Relaxed crystal structures

RbSO4F (P-1), relaxed in r2SCAN+rVV10:
{"group": "P-1", "cell": {"a": 5.435, "b": 5.434, "c": 7.389, "alpha": 100.59, "beta": 105.33, "gamma": 93.32}, "sites": [["Rb", "2i", 0.1053, 0.338, 0.2422], ["S", "2i", 0.3818, 0.2242, 0.7881], ["O", "2i", 0.1567, 0.1857, 0.8532], ["O", "2i", 0.3528, 0.3845, 0.6497], ["O", "2i", 0.372, 0.74, 0.0691], ["O", "2i", 0.4264, 0.9411, 0.6768], ["F", "2i", 0.2036, 0.8557, 0.5108]]}

RbBF4 (I41/amd), relaxed in r2SCAN+rVV10:
{"group": "I4_1/amd", "origin": 2, "cell": {"a": 5.106, "c": 13.168}, "sites": [["Rb", "4a", 0, 0.75, 0.125], ["B", "4b", 0, 0.25, 0.375], ["F", "16h", 0, 0.0249, 0.3141]]}

NaBF4 (I41/a), relaxed in r2SCAN+rVV10:
{"group": "I4_1/a", "origin": 1, "cell": {"a": 4.714, "c": 11.212}, "sites": [["B", "4a", 0, 0, 0], ["Na", "4b", 0, 0, 0.5], ["F", "16f", 0.2233, 0.1052, 0.07]]}

RbLiBeF4 (P63), relaxed in r2SCAN+rVV10:
{"group": "P6_3", "cell": {"a": 5.103, "c": 8.729}, "sites": [["Rb", "2a", 0, 0, 0], ["Be", "2b", "1/3", "2/3", 0.3036], ["Li", "2b", "1/3", "2/3", 0.6924], ["F", "2b", "1/3", "2/3", 0.482], ["F", "6c", 0.3526, 0.389, 0.248]]}

RbLiBe2F6 (P1), relaxed in r2SCAN+rVV10:
{"group": "P1", "cell": {"a": 5.275, "b": 5.198, "c": 4.785, "alpha": 103.14, "beta": 97.06, "gamma": 101.05}, "sites": [["Rb", "1a", 0.434, 0.434, 0.434], ["Li", "1a", 0.0633, 0.653, -0.0531], ["Be", "1a", -0.0672, 0.057, 0.6695], ["Be", "1a", 0.6492, -0.0946, 0.089], ["F", "1a", 0.3741, 0.8765, 0.1588], ["F", "1a", 0.1295, 0.3109, 0.853], ["F", "1a", 0.8452, 0.1126, 0.3613], ["F", "1a", 0.676, 0.0233, 0.8153], ["F", "1a", 0.7305, 0.636, 0.0304], ["F", "1a", 0.0243, 0.7945, 0.6271]]}

RbB2F7 (C2), relaxed in r2SCAN:
{"group": "C2", "cell": {"a": 10.071, "b": 4.955, "c": 7.415, "beta": 120.65}, "sites": [["Rb", "2b", 0, 0.475, 0.5], ["B", "4c", 0.0984, 0.0361, 0.2161], ["F", "2a", 0, 0.1769, 0], ["F", "4c", 0.9948, 0.9592, 0.2744], ["F", "4c", 0.1945, 0.2379, 0.3413], ["F", "4c", 0.1732, 0.8293, 0.1859]]}

RbLiBe2F6 (P1), relaxed in r2SCAN+rVV10:
{"group": "P1", "cell": {"a": 8, "b": 5.167, "c": 6.673, "alpha": 93.72, "beta": 111.88, "gamma": 89.01}, "sites": [["Rb", "1a", 0.37, 0.365, 0.32], ["Rb", "1a", 0.6958, 0.8645, 0.4911], ["Li", "1a", 0.1536, 0.8355, 0.4545], ["Be", "1a", 0.8871, 0.3996, 0.8464], ["Be", "1a", 0.0832, 0.9008, 0.9972], ["Be", "1a", 0.9285, 0.334, 0.4035], ["Be", "1a", 0.3773, 0.8026, 0.8692], ["Li", "1a", 0.5844, 0.2988, -0.0162], ["F", "1a", 0.1662, 0.878, -0.1805], ["F", "1a", 0.6871, 0.3381, 0.7768], ["F", "1a", 0.0007, 0.1833, -0.0089], ["F", "1a", 0.9306, 0.6886, 0.9439], ["F", "1a", 0.2281, 0.8694, 0.2169], ["F", "1a", 0.9355, 0.3921, 0.6447], ["F", "1a", 0.0717, 0.5055, 0.3851], ["F", "1a", 0.9614, 1.0458, 0.3791], ["F", "1a", 0.3964, 0.8332, 0.6498], ["F", "1a", 0.733, 0.4045, 0.2639], ["F", "1a", 0.3991, 0.5261, 0.9392], ["F", "1a", 0.4979, -0.0045, 0.046]]}

RbMgAlF6 (Imma), relaxed in r2SCAN+rVV10:
{"group": "Imma", "cell": {"a": 6.971, "b": 7.072, "c": 9.891}, "sites": [["Rb", "4e", 0, 0.25, 0.6264], ["Mg", "4a", 0, 0, 0], ["Al", "4c", 0.25, 0.25, 0.25], ["F", "4e", 0, 0.25, 0.9182], ["F", "4e", 0, 0.25, 0.3021], ["F", "16j", 0.2069, 0.0701, 0.1272]]}

RbB2F7 (C2), relaxed in r2SCAN+rVV10:
{"group": "C2", "cell": {"a": 7.772, "b": 6.97, "c": 5.059, "beta": 86.3}, "sites": [["Rb", "2b", 0, 0.44, 0.5], ["B", "4c", 0.1379, -0.0414, 0.1577], ["F", "2a", 0, 0.0641, 0], ["F", "4c", 0.279, 0.935, 0.9853], ["F", "4c", 0.1688, 0.0836, 0.3591], ["F", "4c", 0.0639, 0.7916, 0.2426]]}

RbB2F7 (Cm), relaxed in r2SCAN+rVV10:
{"group": "Cm", "cell": {"a": 7.385, "b": 7.147, "c": 5.234, "beta": 83.08}, "sites": [["Rb", "2a", 0.49, 0, 0.56], ["B", "2a", 0.1511, 0, 0.1725], ["B", "2a", 0.8504, 0, 0.9069], ["F", "2a", 0.0601, 0, 0.9178], ["F", "2a", 0.3343, 0, 0.0858], ["F", "4b", 0.0954, 0.1594, 0.3006], ["F", "2a", 0.7732, 0, 0.1553], ["F", "4b", 0.8163, 0.159, 0.7741]]}

RbB2F7 (P1), relaxed in r2SCAN+rVV10:
{"group": "P1", "cell": {"a": 6.974, "b": 7.02, "c": 7.184, "alpha": 69.49, "beta": 61.84, "gamma": 60.29}, "sites": [["Rb", "1a", 0, 0, 0], ["Rb", "1a", 0.3285, 0.5063, 0.4905], ["B", "1a", 0.2796, 0.3099, 0.1006], ["B", "1a", 0.6485, 0.8127, 0.5499], ["B", "1a", 0.6594, 0.6698, 0.9669], ["B", "1a", 0.9881, 0.175, 0.5089], ["F", "1a", 0.0298, 0.3089, 0.5734], ["F", "1a", 0.0806, 0.2216, 0.2636], ["F", "1a", 0.1173, 0.955, 0.5612], ["F", "1a", 0.1921, 0.5233, 0.1327], ["F", "1a", 0.2941, 0.2939, 0.9109], ["F", "1a", 0.4341, 0.8052, 0.0786], ["F", "1a", 0.4668, 0.0075, 0.6118], ["F", "1a", 0.4752, 0.1731, 0.1527], ["F", "1a", 0.6159, 0.7128, 0.4423], ["F", "1a", 0.645, 0.6487, 0.7672], ["F", "1a", 0.7242, 0.4553, 0.0716], ["F", "1a", 0.7537, 0.2271, 0.5693], ["F", "1a", 0.8259, 0.7528, 0.8951], ["F", "1a", 0.8675, 0.8203, 0.4542]]}
